Relaxed structures: Immm CsS(101) on Ima2 Sr2In2O5(100)

3 cells of CsS(101) on 3 of Sr2In2O5(100), with [11-1] along [010]; the film is strained by −2.3% and −4.0% in the plane and +4.0% along its normal. The learned potential PET-MAD placed the film on the substrate, for up to three pairs of terminations. DFT then relaxed up to 6 Å on each side of the interface, with the rest of the substrate held and the rest of the film rigid, and the same atoms of each slab alone.

The interface (30 Cs, 36 In, 90 O, 30 S and 36 Sr atoms), relaxed in r2SCAN+rVV10:
222
Lattice="0 6.0588 0 -17.4581 0 0 0 0 60.48" pbc="T T F"
O -14.557 3.75 7.319
O -8.737 3.75 7.319
O -2.918 3.75 7.319
In -14.615 5.621 7.654
In -8.796 5.621 7.654
In -2.977 5.621 7.654
O -14.814 0.558 9.338
O -8.995 0.558 9.338
O -3.175 0.558 9.338
O -11.972 2.569 9.53
O -6.152 2.569 9.53
O -0.333 2.569 9.53
Sr -14.413 2.961 9.713
Sr -8.594 2.961 9.713
Sr -2.775 2.961 9.713
Sr -17.455 0.275 10.01
Sr -11.636 0.275 10.01
Sr -5.816 0.275 10.01
O -16.016 4.578 11.34
O -10.197 4.578 11.34
O -4.378 4.578 11.34
O -13.12 4.659 11.352
O -7.301 4.659 11.352
O -1.481 4.659 11.352
In -11.683 3.071 11.541
In -5.864 3.071 11.541
In -0.044 3.071 11.541
In -14.595 0.038 11.685
In -8.776 0.038 11.685
In -2.956 0.038 11.685
O -16.061 1.531 11.889
O -10.242 1.531 11.889
O -4.423 1.531 11.889
O -13.131 1.492 11.97
O -7.311 1.492 11.97
O -1.492 1.492 11.97
Sr -14.523 3.174 13.306
Sr -8.704 3.174 13.306
Sr -2.884 3.174 13.306
Sr -17.433 5.915 13.306
Sr -11.613 5.915 13.306
Sr -5.794 5.915 13.306
O -11.937 3.508 13.8
O -6.117 3.508 13.8
O -0.298 3.508 13.8
O -14.846 5.58 13.8
O -9.027 5.58 13.8
O -3.207 5.58 13.8
In -14.36 0.377 15.571
In -8.54 0.377 15.571
In -2.721 0.377 15.571
O -12.27 0.711 15.571
O -6.45 0.711 15.571
O -0.631 0.711 15.571
O -15.179 2.318 15.571
O -9.36 2.318 15.571
O -3.541 2.318 15.571
In -17.269 2.652 15.571
In -11.45 2.652 15.571
In -5.63 2.652 15.571
O -11.937 3.508 17.343
O -6.117 3.508 17.343
O -0.298 3.508 17.343
O -14.846 5.58 17.343
O -9.027 5.58 17.343
O -3.207 5.58 17.343
Sr -14.523 3.174 17.837
Sr -8.704 3.174 17.837
Sr -2.884 3.174 17.837
Sr -17.433 5.915 17.837
Sr -11.613 5.915 17.837
Sr -5.794 5.915 17.837
O -13.12 1.479 19.267
O -7.301 1.479 19.267
O -1.481 1.479 19.267
O -16.03 1.55 19.267
O -10.21 1.55 19.267
O -4.391 1.55 19.267
In -14.598 0 19.534
In -8.778 0 19.534
In -2.959 0 19.534
In -11.688 3.029 19.534
In -5.869 3.029 19.534
In -0.049 3.029 19.534
O -16.03 4.509 19.802
O -10.21 4.509 19.802
O -4.391 4.509 19.802
O -13.12 4.579 19.802
O -7.301 4.579 19.802
O -1.481 4.579 19.802
Sr -17.433 0.144 21.232
Sr -11.613 0.144 21.232
Sr -5.794 0.144 21.232
Sr -14.523 2.885 21.232
Sr -8.704 2.885 21.232
Sr -2.884 2.885 21.232
O -14.846 0.479 21.726
O -9.027 0.479 21.726
O -3.207 0.479 21.726
O -11.937 2.551 21.726
O -6.117 2.551 21.726
O -0.298 2.551 21.726
In -17.269 3.407 23.498
In -11.45 3.407 23.498
In -5.63 3.407 23.498
O -15.179 3.741 23.498
O -9.36 3.741 23.498
O -3.541 3.741 23.498
O -12.27 5.347 23.498
O -6.45 5.347 23.498
O -0.631 5.347 23.498
In -14.36 5.682 23.498
In -8.54 5.682 23.498
In -2.721 5.682 23.498
O -14.846 0.479 25.269
O -9.027 0.479 25.269
O -3.207 0.479 25.269
O -11.937 2.551 25.269
O -6.117 2.551 25.269
O -0.298 2.551 25.269
Sr -17.436 0.171 25.726
Sr -5.807 0.156 25.748
Sr -11.638 0.149 25.753
Sr -14.528 2.88 25.789
Sr -8.731 2.862 25.776
Sr -2.9 2.886 25.792
O -10.278 4.516 27.109
O -7.32 4.545 27.075
O -16.071 4.554 27.13
O -1.496 4.615 27.115
O -13.159 4.567 27.213
O -4.425 4.563 27.242
In -2.961 0.008 27.441
In -8.789 5.971 27.442
In -11.687 2.992 27.522
In -5.887 3.019 27.503
In -0.054 3.042 27.469
In -14.629 6.047 27.456
O -13.116 1.412 27.709
O -7.283 1.371 27.726
O -16.031 1.545 27.682
O -10.199 1.474 27.737
O -4.394 1.534 27.705
O -1.49 1.475 27.653
Sr -11.619 5.799 29.126
Sr -5.756 5.854 29.127
Sr -0.074 5.873 29.086
Sr -8.622 2.92 29.329
Sr -14.497 3.163 29.284
Sr -2.855 3.176 29.285
O -0.284 3.51 29.507
O -11.913 3.453 29.577
O -6.116 3.514 29.55
O -9.066 5.36 29.649
O -14.977 5.604 29.681
O -3.019 5.675 29.712
In -14.753 0.401 31.501
O -8.572 1.805 31.498
O -14.65 2.39 31.543
O -2.908 2.432 31.537
In -3.033 0.429 31.598
In -8.758 5.895 31.572
Cs -11.321 2.66 32.121
Cs -0.084 2.981 32.077
Cs -5.928 2.932 32.189
S -12.604 5.609 32.489
S -4.64 5.911 33.304
S -1.062 5.95 33.377
S -16.398 5.972 33.46
S -8.778 4.705 33.606
Cs -14.571 3.164 34.225
S -12.556 0.196 34.465
Cs -2.932 3.069 34.451
Cs -8.509 1.688 34.746
Cs -6.029 5.108 36.237
Cs -11.619 3.244 36.437
Cs -0.078 0.992 36.482
S -14.348 1.28 37.823
S -8.529 3.3 37.823
S -2.709 5.319 37.823
S -12.61 0.104 37.85
S -6.79 2.123 37.85
S -0.971 4.143 37.85
Cs -9.414 0.28 39.152
Cs -3.594 2.3 39.152
Cs -15.233 4.319 39.152
Cs -13.179 1.103 41.148
Cs -7.36 3.122 41.148
Cs -1.54 5.142 41.148
S -9.984 1.279 42.446
S -4.165 3.299 42.446
S -15.804 5.318 42.446
S -8.246 0.103 42.473
S -2.427 2.123 42.473
S -14.066 4.142 42.473
Cs -5.05 0.279 43.774
Cs -16.689 2.299 43.774
Cs -10.869 4.318 43.774
Cs -8.815 1.102 45.771
Cs -2.996 3.121 45.771
Cs -14.634 5.141 45.771
S -3.882 0.102 47.096
S -5.62 1.278 47.069
S -15.521 2.122 47.096
S -17.259 3.298 47.069
S -9.702 4.141 47.096
S -11.44 5.317 47.069
Cs -0.684 0.289 48.43
Cs -12.323 2.309 48.43
Cs -6.503 4.328 48.43
Cs -4.452 1.125 50.391
Cs -16.09 3.145 50.391
Cs -10.271 5.164 50.391
S -16.995 0.107 51.747
S -1.255 1.329 51.707
S -11.175 2.126 51.747
S -12.894 3.348 51.707
S -5.356 4.146 51.747
S -7.074 5.368 51.707
Cs -13.763 0.357 53.02
Cs -7.944 2.376 53.02
Cs -2.124 4.396 53.02

The strained slab of Immm CsS(101) alone (30 Cs and 30 S atoms), relaxed in r2SCAN+rVV10:
60
Lattice="0 6.0588 0 -17.4581 0 0 0 0 34.56" pbc="T T F"
Cs -4.601 0.877 6.758
Cs -16.239 2.902 6.76
Cs -10.42 4.917 6.761
S -1.378 1.116 7.981
S -11.288 1.922 8.041
S -13.016 3.133 7.984
S -5.467 3.941 8.041
S -7.196 5.151 7.982
S -17.107 5.965 8.039
Cs -13.916 0.118 9.396
Cs -8.095 2.136 9.395
Cs -2.276 4.159 9.394
Cs -0.207 1.02 11.296
Cs -11.845 3.039 11.297
Cs -6.027 5.059 11.296
S -12.731 0.034 12.678
S -14.47 1.21 12.65
S -6.912 2.054 12.678
S -8.65 3.23 12.65
S -1.093 4.073 12.678
S -2.831 5.25 12.65
Cs -9.535 0.21 13.979
Cs -3.716 2.23 13.979
Cs -15.355 4.25 13.979
Cs -13.3 1.033 15.976
Cs -7.481 3.053 15.976
Cs -1.662 5.072 15.976
S -8.368 0.033 17.301
S -10.106 1.21 17.273
S -2.548 2.053 17.301
S -4.287 3.229 17.273
S -14.187 4.072 17.301
S -15.925 5.249 17.273
Cs -5.171 0.209 18.602
Cs -16.81 2.229 18.602
Cs -10.991 4.248 18.602
Cs -8.937 1.032 20.599
Cs -3.117 3.052 20.599
Cs -14.756 5.071 20.599
S -4.004 0.032 21.923
S -5.742 1.209 21.896
S -15.643 2.052 21.923
S -17.381 3.228 21.896
S -9.823 4.071 21.923
S -11.562 5.248 21.896
Cs -0.806 0.22 23.257
Cs -12.444 2.239 23.257
Cs -6.625 4.259 23.257
Cs -4.573 1.055 25.218
Cs -16.212 3.075 25.218
Cs -10.393 5.095 25.218
S -1.377 1.259 26.534
S -13.015 3.279 26.534
S -7.196 5.298 26.534
S -17.116 0.037 26.575
S -11.297 2.057 26.575
S -5.477 4.076 26.575
Cs -13.884 0.287 27.847
Cs -8.065 2.307 27.847
Cs -2.246 4.326 27.847
